Relaxed structures from a DFT study of CHCHC adsorbed on Mo(321)

They can include metastable forms and reference structures, such as a clean host or a free molecule. Learned potentials proposed many of the starting structures, and made any amorphous part.

A slab (C3H2Mo66), relaxed in rev-vdW-DF2 with the first 30 atoms held:
71
Lattice="9.9571 0 0 -1.9914 11.1768 0 0 0 25" pbc="T T F"
Mo 0 0 6
Mo 7.966 1.863 6
Mo 5.974 3.726 6
Mo 3.983 5.588 6
Mo 1.991 7.451 6
Mo 0 9.314 6
Mo 2.987 0.532 6.841
Mo 0.996 2.395 6.841
Mo 8.961 4.258 6.841
Mo 6.97 6.121 6.841
Mo 4.978 7.983 6.841
Mo 2.987 9.846 6.841
Mo 5.974 1.065 7.683
Mo 3.983 2.927 7.683
Mo 1.991 4.79 7.683
Mo 0 6.653 7.683
Mo 7.966 8.516 7.683
Mo 5.974 10.379 7.683
Mo 8.961 1.597 8.525
Mo 6.97 3.46 8.525
Mo 4.978 5.322 8.525
Mo 2.987 7.185 8.525
Mo 0.996 9.048 8.525
Mo -0.996 10.911 8.525
Mo 3.983 0.266 9.366
Mo 1.991 2.129 9.366
Mo 0 3.992 9.366
Mo 7.966 5.854 9.366
Mo 5.974 7.717 9.366
Mo 3.983 9.58 9.366
Mo 6.985 0.799 10.214
Mo 4.999 2.662 10.216
Mo 3.01 4.515 10.218
Mo 1.021 6.378 10.212
Mo -0.988 8.245 10.223
Mo 6.974 10.111 10.189
Mo 0.033 1.302 11.072
Mo 8.003 3.171 11.066
Mo 6.017 5.03 11.073
Mo 4.028 6.893 11.072
Mo 2.031 8.768 11.066
Mo 0.034 10.608 11.075
Mo 5.026 0.004 11.888
Mo 3.02 1.823 11.914
Mo 1.03 3.706 11.908
Mo -0.958 5.561 11.908
Mo 6.986 7.457 11.918
Mo 4.99 9.321 11.859
Mo 7.98 0.504 12.774
Mo 5.994 2.397 12.781
Mo 4.002 4.237 12.766
Mo 2.034 6.101 12.777
Mo 0.095 7.929 12.767
Mo 7.939 9.83 12.759
Mo 0.938 1.136 13.498
Mo 8.926 2.946 13.488
Mo 6.939 4.793 13.485
Mo 5.009 6.676 13.481
Mo 3.017 8.554 13.471
Mo 0.908 10.351 13.549
Mo 3.934 1.545 14.219
Mo 1.971 3.435 14.223
Mo -0.032 5.297 14.239
Mo 3.939 10.881 14.227
Mo 8.066 7.242 14.269
Mo 5.904 9.094 14.346
C -0.729 9.246 14.41
C -1.242 8.911 15.723
C 7.323 8.717 15.871
H -0.54 8.759 16.556
H 6.954 8.412 16.865

A slab (C3H2Mo66), relaxed in rev-vdW-DF2 with the first 30 atoms held:
71
Lattice="9.9571 0 0 -1.9914 11.1768 0 0 0 25" pbc="T T F"
Mo 0 0 6
Mo 7.966 1.863 6
Mo 5.974 3.726 6
Mo 3.983 5.588 6
Mo 1.991 7.451 6
Mo 0 9.314 6
Mo 2.987 0.532 6.841
Mo 0.996 2.395 6.841
Mo 8.961 4.258 6.841
Mo 6.97 6.121 6.841
Mo 4.978 7.983 6.841
Mo 2.987 9.846 6.841
Mo 5.974 1.065 7.683
Mo 3.983 2.927 7.683
Mo 1.991 4.79 7.683
Mo 0 6.653 7.683
Mo 7.966 8.516 7.683
Mo 5.974 10.379 7.683
Mo 8.961 1.597 8.525
Mo 6.97 3.46 8.525
Mo 4.978 5.322 8.525
Mo 2.987 7.185 8.525
Mo 0.996 9.048 8.525
Mo -0.996 10.911 8.525
Mo 3.983 0.266 9.366
Mo 1.991 2.129 9.366
Mo 0 3.992 9.366
Mo 7.966 5.854 9.366
Mo 5.974 7.717 9.366
Mo 3.983 9.58 9.366
Mo 6.979 0.796 10.192
Mo 4.992 2.65 10.223
Mo 3.009 4.514 10.215
Mo 1.015 6.373 10.214
Mo -0.97 8.237 10.21
Mo 6.989 10.116 10.22
Mo 0.027 1.316 11.081
Mo 7.99 3.179 11.05
Mo 6.015 5.031 11.065
Mo 4.023 6.89 11.077
Mo 2.035 8.752 11.065
Mo 0.047 10.632 11.069
Mo 3.037 1.849 11.905
Mo 1.033 3.683 11.928
Mo -0.966 5.559 11.908
Mo 6.998 7.415 11.909
Mo 5.024 9.301 11.91
Mo 3.028 11.158 11.908
Mo 7.986 0.555 12.748
Mo 6.017 2.393 12.774
Mo 4.002 4.276 12.797
Mo 2.012 6.103 12.757
Mo 0.049 7.967 12.777
Mo 8.046 9.773 12.751
Mo 6.936 4.799 13.496
Mo 4.925 6.646 13.494
Mo 2.992 8.524 13.497
Mo 1.004 10.396 13.48
Mo 0.936 1.009 13.57
Mo 8.924 3.012 13.616
Mo 3.956 1.571 14.216
Mo 1.978 3.454 14.235
Mo -0.018 5.36 14.228
Mo 7.912 7.163 14.228
Mo 6.039 9.105 14.226
Mo 3.912 10.913 14.233
C 7.152 10.976 14.412
C -0.201 1.99 15.329
C 9.705 0.578 15.486
H 0.242 2.532 16.189
H 0.186 0.082 16.365

A slab (C3H2Mo66), relaxed in rev-vdW-DF2 with the first 30 atoms held:
71
Lattice="9.9571 0 0 -1.9914 11.1768 0 0 0 25" pbc="T T F"
Mo 0 0 6
Mo 7.966 1.863 6
Mo 5.974 3.726 6
Mo 3.983 5.588 6
Mo 1.991 7.451 6
Mo 0 9.314 6
Mo 2.987 0.532 6.841
Mo 0.996 2.395 6.841
Mo 8.961 4.258 6.841
Mo 6.97 6.121 6.841
Mo 4.978 7.983 6.841
Mo 2.987 9.846 6.841
Mo 5.974 1.065 7.683
Mo 3.983 2.927 7.683
Mo 1.991 4.79 7.683
Mo 0 6.653 7.683
Mo 7.966 8.516 7.683
Mo 5.974 10.379 7.683
Mo 8.961 1.597 8.525
Mo 6.97 3.46 8.525
Mo 4.978 5.322 8.525
Mo 2.987 7.185 8.525
Mo 0.996 9.048 8.525
Mo -0.996 10.911 8.525
Mo 3.983 0.266 9.366
Mo 1.991 2.129 9.366
Mo 0 3.992 9.366
Mo 7.966 5.854 9.366
Mo 5.974 7.717 9.366
Mo 3.983 9.58 9.366
Mo 6.986 0.791 10.24
Mo 4.983 2.651 10.193
Mo 3.005 4.52 10.218
Mo 1.017 6.391 10.206
Mo -0.982 8.245 10.217
Mo 6.986 10.109 10.229
Mo 0.026 1.313 11.086
Mo 8.007 3.167 11.057
Mo 6.015 5.02 11.073
Mo 4.023 6.895 11.066
Mo 2.029 8.757 11.066
Mo 0.033 10.624 11.069
Mo 2.991 1.856 11.872
Mo 1.063 3.731 11.869
Mo -0.958 5.558 11.91
Mo 7.004 7.424 11.912
Mo 5.021 9.28 11.905
Mo 3.003 11.139 11.908
Mo 5.934 2.378 12.743
Mo 7.959 0.516 12.843
Mo 4.004 4.243 12.754
Mo 2.013 6.108 12.77
Mo 0.022 7.968 12.753
Mo 7.971 9.842 12.786
Mo 0.998 1.097 13.476
Mo 8.962 2.946 13.542
Mo 6.962 4.803 13.516
Mo 4.959 6.668 13.483
Mo 2.956 8.52 13.495
Mo 0.982 10.401 13.471
Mo 1.972 3.449 14.209
Mo -0.014 5.312 14.222
Mo 7.947 7.152 14.218
Mo 3.955 1.59 14.295
Mo 5.941 8.998 14.255
Mo 3.96 10.815 14.283
C 7.21 2.48 14.448
C 6.307 2.321 15.544
C 5.542 1.151 15.777
H 6.245 3.168 16.251
H 5.069 1.066 16.77

A slab (C3H2Mo66), relaxed in rev-vdW-DF2 with the first 30 atoms held:
71
Lattice="9.9571 0 0 -1.9914 11.1768 0 0 0 25" pbc="T T F"
Mo 0 0 6
Mo 7.966 1.863 6
Mo 5.974 3.726 6
Mo 3.983 5.588 6
Mo 1.991 7.451 6
Mo 0 9.314 6
Mo 2.987 0.532 6.841
Mo 0.996 2.395 6.841
Mo 8.961 4.258 6.841
Mo 6.97 6.121 6.841
Mo 4.978 7.983 6.841
Mo 2.987 9.846 6.841
Mo 5.974 1.065 7.683
Mo 3.983 2.927 7.683
Mo 1.991 4.79 7.683
Mo 0 6.653 7.683
Mo 7.966 8.516 7.683
Mo 5.974 10.379 7.683
Mo 8.961 1.597 8.525
Mo 6.97 3.46 8.525
Mo 4.978 5.322 8.525
Mo 2.987 7.185 8.525
Mo 0.996 9.048 8.525
Mo -0.996 10.911 8.525
Mo 3.983 0.266 9.366
Mo 1.991 2.129 9.366
Mo 0 3.992 9.366
Mo 7.966 5.854 9.366
Mo 5.974 7.717 9.366
Mo 3.983 9.58 9.366
Mo 6.983 0.787 10.205
Mo 4.995 2.646 10.218
Mo 3.013 4.518 10.222
Mo 1.027 6.384 10.225
Mo -0.979 8.232 10.204
Mo 6.976 10.094 10.193
Mo 0.003 10.625 11.007
Mo 0.04 1.317 11.053
Mo 8.002 3.17 11.073
Mo 6.013 5.027 11.069
Mo 4.009 6.911 11.1
Mo 2.02 8.767 11.072
Mo 3.024 1.817 11.91
Mo 1.052 3.708 11.905
Mo -0.944 5.552 11.904
Mo 7.017 7.417 11.9
Mo 5.001 9.309 11.946
Mo 3.041 11.148 11.917
Mo 8.058 0.515 12.727
Mo 0.04 7.956 12.746
Mo 8.007 9.807 12.729
Mo 5.991 2.37 12.777
Mo 4.003 4.218 12.785
Mo 2.043 6.138 12.803
Mo 0.949 1.132 13.477
Mo 8.922 2.946 13.5
Mo 6.936 4.803 13.496
Mo 4.98 6.611 13.473
Mo 0.823 10.361 13.462
Mo 2.992 8.619 13.684
Mo 3.99 1.456 14.219
Mo 1.993 3.413 14.231
Mo 0 5.28 14.21
Mo 7.956 7.156 14.21
Mo 5.964 8.98 14.251
Mo 4.259 11.066 14.359
C 2.332 10.391 14.886
C 4.285 9.141 15.624
C 2.93 9.518 15.869
H 4.76 8.532 16.419
H 2.401 9.212 16.783

A slab (C3H2Mo66), relaxed in rev-vdW-DF2 with the first 30 atoms held:
71
Lattice="9.9571 0 0 -1.9914 11.1768 0 0 0 25" pbc="T T F"
Mo 0 0 6
Mo 7.966 1.863 6
Mo 5.974 3.726 6
Mo 3.983 5.588 6
Mo 1.991 7.451 6
Mo 0 9.314 6
Mo 2.987 0.532 6.841
Mo 0.996 2.395 6.841
Mo 8.961 4.258 6.841
Mo 6.97 6.121 6.841
Mo 4.978 7.983 6.841
Mo 2.987 9.846 6.841
Mo 5.974 1.065 7.683
Mo 3.983 2.927 7.683
Mo 1.991 4.79 7.683
Mo 0 6.653 7.683
Mo 7.966 8.516 7.683
Mo 5.974 10.379 7.683
Mo 8.961 1.597 8.525
Mo 6.97 3.46 8.525
Mo 4.978 5.322 8.525
Mo 2.987 7.185 8.525
Mo 0.996 9.048 8.525
Mo -0.996 10.911 8.525
Mo 3.983 0.266 9.366
Mo 1.991 2.129 9.366
Mo 0 3.992 9.366
Mo 7.966 5.854 9.366
Mo 5.974 7.717 9.366
Mo 3.983 9.58 9.366
Mo 6.983 0.789 10.192
Mo 4.996 2.652 10.223
Mo 3.007 4.517 10.216
Mo 1.017 6.374 10.213
Mo -0.974 8.244 10.202
Mo 6.981 10.107 10.198
Mo 0.037 1.302 11.082
Mo 7.991 3.173 11.071
Mo 6.016 5.035 11.067
Mo 4.024 6.897 11.074
Mo 2.043 8.752 11.062
Mo 0.044 10.631 11.08
Mo 3.026 1.844 11.902
Mo 1.03 3.676 11.926
Mo -0.95 5.575 11.894
Mo 7.011 7.418 11.902
Mo 5.04 9.294 11.905
Mo 3.03 11.153 11.906
Mo 7.977 0.544 12.733
Mo 5.97 2.399 12.758
Mo 4.006 4.261 12.785
Mo 2.03 6.098 12.767
Mo 0.063 7.956 12.756
Mo 8.015 9.795 12.759
Mo 6.934 4.828 13.503
Mo 4.951 6.707 13.494
Mo 3.004 8.523 13.507
Mo 1.043 10.366 13.469
Mo 0.914 0.991 13.622
Mo 8.889 3.043 13.581
Mo 3.935 1.591 14.207
Mo 1.985 3.436 14.219
Mo -0.006 5.343 14.236
Mo 7.964 7.124 14.216
Mo 3.984 10.878 14.215
Mo 6.042 9.095 14.264
C 8.909 1.241 14.548
C 8.098 10.306 14.921
C 9.555 0.354 15.45
H -1.201 9.76 15.618
H 9.77 0.654 16.487
